Relaxed structures: CuAl3P2Se2

In CuAl3P2Se2, every Al atom was replaced by Ga or In. Each began in the structure of CuAl3P2Se2, and the atoms and the lattice relaxed within its symmetry.

CuAl3P2Se2 (P-4m2), relaxed in LDA (GPAW):
{"group": "P-4m2", "cell": {"a": 3.858, "c": 10.967}, "sites": [["Al", "1d", 0, 0, 0.5], ["Al", "2f", 0.5, 0.5, 0.254], ["Cu", "1a", 0, 0, 0], ["P", "2g", 0, 0.5, 0.3764], ["Se", "2g", 0, 0.5, 0.8767]]}

CuGa3P2Se2 (P-4m2), relaxed in LDA (GPAW):
{"group": "P-4m2", "cell": {"a": 3.863, "c": 10.995}, "sites": [["Cu", "1a", 0, 0, 0], ["Ga", "1d", 0, 0, 0.5], ["Ga", "2f", 0.5, 0.5, 0.255], ["P", "2g", 0, 0.5, 0.3769], ["Se", "2g", 0, 0.5, 0.8789]]}

CuIn3P2Se2 (P-4m2), relaxed in LDA (GPAW):
{"group": "P-4m2", "cell": {"a": 4.092, "c": 11.45}, "sites": [["Cu", "1a", 0, 0, 0], ["In", "1d", 0, 0, 0.5], ["In", "2f", 0.5, 0.5, 0.2451], ["P", "2g", 0, 0.5, 0.3721], ["Se", "2g", 0, 0.5, 0.8944]]}

CuGa3P2Se2 (P-4m2), held on the lattice of CuAl3P2Se2, relaxed in r2SCAN (VASP):
{"group": "P-4m2", "cell": {"a": 3.888, "c": 11.126}, "sites": [["Cu", "1a", 0, 0, 0], ["Ga", "1d", 0, 0, 0.5], ["Ga", "2f", 0.5, 0.5, 0.2577], ["P", "2g", 0, 0.5, 0.3783], ["Se", "2g", 0, 0.5, 0.8746]]}

CuGa3P2Se2 (P-4m2), held on the lattice of CuAl3P2Se2, relaxed in PBEsol (VASP):
{"group": "P-4m2", "cell": {"a": 3.885, "c": 11.069}, "sites": [["Cu", "1a", 0, 0, 0], ["Ga", "1d", 0, 0, 0.5], ["Ga", "2f", 0.5, 0.5, 0.2571], ["P", "2g", 0, 0.5, 0.3779], ["Se", "2g", 0, 0.5, 0.8767]]}

CuGa3P2Se2 (P-4m2), held on the lattice of CuAl3P2Se2, relaxed in LDA (GPAW):
{"group": "P-4m2", "cell": {"a": 3.858, "c": 10.968}, "sites": [["Cu", "1a", 0, 0, 0], ["Ga", "1d", 0, 0, 0.5], ["Ga", "2f", 0.5, 0.5, 0.2549], ["P", "2g", 0, 0.5, 0.3769], ["Se", "2g", 0, 0.5, 0.879]]}
